Relaxed surfaces of Ba2SeO5 (P21/c)

Miller indices refer to the conventional cell with roughly a = 9.9 Å, b = 7.8 Å, c = 7.5 Å, beta = 108.0°. A slab's termination, or an adsorbate's site, needn't be the most stable one. Unless it was free, the lattice is the bulk crystal's, which may come from another functional.

A (20-1) slab (24 Ba, 60 O and 12 Se atoms), relaxed in r2SCAN+rVV10:
96
Lattice="7.8222 0 0 0 15.6091 0 0 0 32.6103" pbc="T T F"
O 4.269 10.924 7.968
O 1.853 12.218 8.061
Ba 6.895 12.333 8.348
Se 3.313 12.008 8.772
O 4.208 13.4 8.859
Ba 4.834 9.117 10.099
O 6.779 10.907 10.107
O 7.282 14.108 10.24
O 3.063 11.398 10.301
O 1.829 15.46 10.399
O 6.797 7.338 10.495
O 2.919 7.786 10.727
Ba 1.013 9.409 10.749
Ba 4.586 15.366 10.689
Se 0.407 15.154 11.131
O 7.28 0.879 11.313
O 0.134 5.09 11.5
Se 7.112 6.454 11.848
Ba 2.776 6.01 12.224
Ba 6.711 12.164 12.395
O 4.81 13.952 12.509
O 5.724 6.069 12.64
O 0.689 14.416 12.59
O 4.263 1.572 12.664
O 1.967 3.044 12.8
O 0.294 7.389 12.784
O 4.908 10.079 12.769
O 0.931 10.654 12.901
Ba 6.963 2.894 13.059
Ba 2.78 12.456 13.052
Se 3.334 2.598 13.577
O 4.277 3.934 13.811
O 3.598 8.044 14.024
Se 4.53 9.391 14.221
Ba 1.009 9.071 14.709
Ba 4.913 15.208 14.76
O 6.811 1.384 14.928
O 2.997 1.834 15.002
O 3.589 10.482 15.033
O 7.531 4.556 15.128
O 2.036 5.98 15.147
O 5.883 9.002 15.064
O 6.785 13.188 15.197
O 2.866 13.672 15.257
Ba 4.947 5.945 15.515
Ba 1.005 15.462 15.451
Se 0.677 5.59 15.976
O 7.59 6.946 16.235
O 0.232 11.108 16.376
Se 7.145 12.464 16.634
Ba 2.875 12.109 17.096
Ba 6.817 2.592 17.16
O 4.956 4.382 17.354
O 1.037 4.866 17.413
O 1.939 9.052 17.547
O 5.787 12.074 17.463
O 0.291 13.498 17.483
O 4.825 0.61 17.609
O 4.233 7.572 17.577
O 1.011 1.061 17.682
Ba 2.91 2.846 17.851
Ba 6.813 8.983 17.901
Se 3.292 8.663 18.389
O 4.224 10.01 18.586
O 3.545 14.12 18.799
Se 4.488 15.456 19.034
Ba 5.042 5.598 19.558
Ba 0.859 15.16 19.551
O 6.892 7.4 19.709
O 2.914 7.975 19.842
O 7.528 10.665 19.826
O 5.855 15.01 19.811
O 3.559 0.873 19.946
O 7.133 3.638 20.021
O 2.098 11.985 19.97
O 3.013 4.102 20.101
Ba 1.112 5.89 20.216
Ba 5.046 12.044 20.386
Se 0.71 11.6 20.762
O 7.688 12.964 21.111
O 0.542 1.566 21.298
Se 7.415 2.9 21.48
Ba 3.236 2.688 21.921
Ba 6.809 8.645 21.861
O 4.903 10.268 21.883
O 1.025 10.716 22.115
O 5.993 2.594 22.211
O 4.759 6.656 22.309
O 0.54 3.946 22.371
O 1.043 7.147 22.503
Ba 2.988 8.937 22.512
O 3.614 4.654 23.752
Se 4.51 6.046 23.838
Ba 0.927 5.721 24.262
O 5.969 5.836 24.549
O 3.553 7.13 24.642

A (12-1) slab (32 Ba, 80 O and 16 Se atoms), relaxed in r2SCAN+rVV10:
128
Lattice="10.7312 0 0 -4.2922 16.0397 0 0 0 31.8958" pbc="T T F"
O 8.508 0.906 8.029
O 5.814 8.691 8.561
O 3.4 10.002 8.613
Ba 2.506 12.646 9.084
Ba 0.938 8.459 9.211
Se 4.444 8.974 9.386
Se 7.798 0.711 9.454
O 6.406 1.598 9.632
O -1.077 9.464 9.584
O 3.595 7.598 9.735
O 0.467 13.368 9.715
O 3.06 15.146 9.726
Ba -1.198 11.715 10.629
Ba 0.365 15.691 10.647
O 8.782 1.048 10.743
Ba 7.664 8.459 10.767
O 4.887 9.6 10.872
O 1.458 10.506 10.871
Ba 6.137 4.111 11.01
O 1.756 2.979 11.192
O 1.11 6.943 11.382
O 3.158 12.291 11.827
O 6.319 6.442 11.915
O -1.732 14.38 12.041
O 0.393 0.005 12.115
O 4.131 2.07 12.153
O 3.653 4.631 12.218
O 7.82 10.487 12.244
Se 2.894 3.166 12.34
Se 2.04 11.139 12.273
Ba 10.029 2.583 12.446
Ba 3.985 14.852 12.404
Ba 4.033 7.207 12.46
O 1.726 15.585 12.732
O 7.688 3.52 12.762
Se 0.298 6.779 12.794
O -1.02 7.767 12.86
Ba 5.606 11.157 12.896
Se -3.053 14.891 12.889
O -0.235 5.229 13.018
O 0.768 11.811 13.075
O 2.788 10.01 13.2
O 6.655 13.621 13.178
O 2.197 2.997 13.832
Ba 7.821 5.773 13.982
O 1.357 7.092 14.023
Ba 6.143 1.742 14.09
O 8.772 0.577 14.288
Ba -1.336 10.327 14.368
Ba 0.164 14.359 14.418
O -2.515 15.4 14.372
O 5.114 8.873 14.469
O 4.308 13.112 14.757
O -0.248 2.306 15.269
O 5.818 4.323 15.35
O 3.797 6.142 15.328
O 6.663 10.754 15.486
O 7.469 8.223 15.625
O -1.307 12.541 15.591
Se 9.397 1.142 15.712
Ba 0.832 4.804 15.739
Se 6.149 9.198 15.716
O 4.625 0.494 15.751
Ba 2.452 8.803 15.809
O -1.406 5.619 16.145
Ba -3.525 13.349 16.087
Ba 2.387 1.308 16.157
Se 4.553 4.97 16.184
Se 3.51 12.954 16.18
O 0.234 9.611 16.305
O 2.19 13.929 16.271
O 2.996 11.398 16.41
O 8.132 1.79 16.546
O 3.468 3.807 16.627
O 5.862 16.01 16.568
O 5.35 9.041 17.139
O 4.545 13.279 17.427
O 1.443 6.753 17.524
Ba -1.237 7.793 17.478
Ba 0.263 11.825 17.528
O 5.179 5.535 17.608
Ba 7.808 4.371 17.805
Ba 6.13 0.339 17.913
O -2.43 15.061 17.873
O 1.022 3.116 18.064
O 3.004 8.532 18.718
O 6.87 12.142 18.695
O -1.841 10.341 18.821
O 3.454 0.883 18.878
Se 1.98 7.261 19.007
Ba 4.052 10.995 19
O -0.053 14.385 19.036
O 6.263 2.592 19.134
Se -1.371 15.374 19.101
O 7.932 6.567 19.164
Ba 5.625 14.945 19.436
Ba 3.922 3.53 19.45
Ba 5.674 7.3 19.492
Se 0.326 2.946 19.555
Se 7.619 11.014 19.623
O 10.298 1.482 19.678
O -0.912 4.042 19.743
O 1.839 11.665 19.652
O 2.827 6.107 19.781
O 0.659 7.772 19.854
O 3.339 15.71 19.981
O 6.501 9.861 20.069
O -2.182 15.209 20.514
O 1.463 3.134 20.704
Ba 7.814 2.002 20.886
O -2.531 11.646 21.025
O 4.772 12.552 21.023
Ba 1.995 13.693 21.128
O 5.169 5.064 21.153
Ba -1.438 6.461 21.249
Ba 0.125 10.437 21.267
O 6.599 7.006 22.17
O -1.54 8.784 22.181
O 6.063 14.554 22.161
O 7.545 4.515 22.264
O 0.004 12.688 22.312
Se 6.152 5.401 22.441
Se 5.215 13.178 22.51
Ba -2.011 13.693 22.685
Ba 7.153 9.506 22.812
O 6.259 12.15 23.283
O 3.845 13.462 23.335
O 5.443 5.207 23.867

A (11-1) slab (16 Ba, 40 O and 8 Se atoms), relaxed in r2SCAN+rVV10:
64
Lattice="10.7312 0 0 3.2195 10.498 0 0 0 26.3751" pbc="T T F"
O 5.76 9.878 7.976
O 10.833 0.596 8.443
O 1.779 3.694 8.648
Ba 11.646 9.504 8.576
O 3.565 8.469 8.767
Se 4.394 9.899 8.852
Ba 6.027 5.008 8.994
O 9.615 10.265 9.243
O 4.221 2.757 9.477
Ba 10.14 2.939 9.831
Se 2.875 3.636 9.855
Ba 7.603 9.064 10.076
O 7.78 3.772 10.153
O 3.474 5.143 10.173
O 11.832 7.481 10.247
O 4.825 10.048 10.462
O 6.275 6.763 10.568
O 8.893 0.484 10.802
Ba 6.259 1.614 10.915
O 2.104 3.01 11.185
O 10.498 5.308 11.18
Ba 3.943 7.415 11.328
Se 11.006 6.85 11.509
O 9.666 7.738 11.877
O 4.625 0.005 12.122
Ba 7.858 5.491 12.253
Se 9.408 0.578 12.369
O 10.466 1.849 12.379
Ba 2.374 0.64 12.759
O 12.038 6.751 12.793
O 13.375 9.704 12.851
O 5.857 3.739 13.074
O 8.093 0.93 13.301
O 3.795 5.464 13.524
Ba 11.577 4.03 13.616
O 5.133 8.417 13.582
O 3.485 2.821 13.996
Se 4.543 4.092 14.006
Ba 9.313 9.676 14.122
O 9.325 4.664 14.254
O 7.504 7.429 14.498
Se 6.164 8.318 14.866
Ba 2.496 7.752 15.047
O 1.115 1.66 15.19
O 6.672 9.86 15.195
Ba 7.692 3.055 15.46
O 5.057 4.186 15.573
O 10.895 8.404 15.807
O 1.614 5.119 15.913
O 5.339 7.686 16.128
O 6.171 0.897 16.222
O 13.696 10.024 16.202
Ba 9.567 6.104 16.299
Se 0.344 1.033 16.52
Ba 3.81 1.731 16.544
O 9.73 1.913 16.898
O 7.555 4.902 17.132
Ba 11.143 10.159 17.381
Se 2.045 5.268 17.523
O 2.874 6.699 17.608
O 1.441 0.975 17.728
Ba 5.525 5.663 17.799
O 3.118 4.074 17.932
O 11.41 5.289 18.399
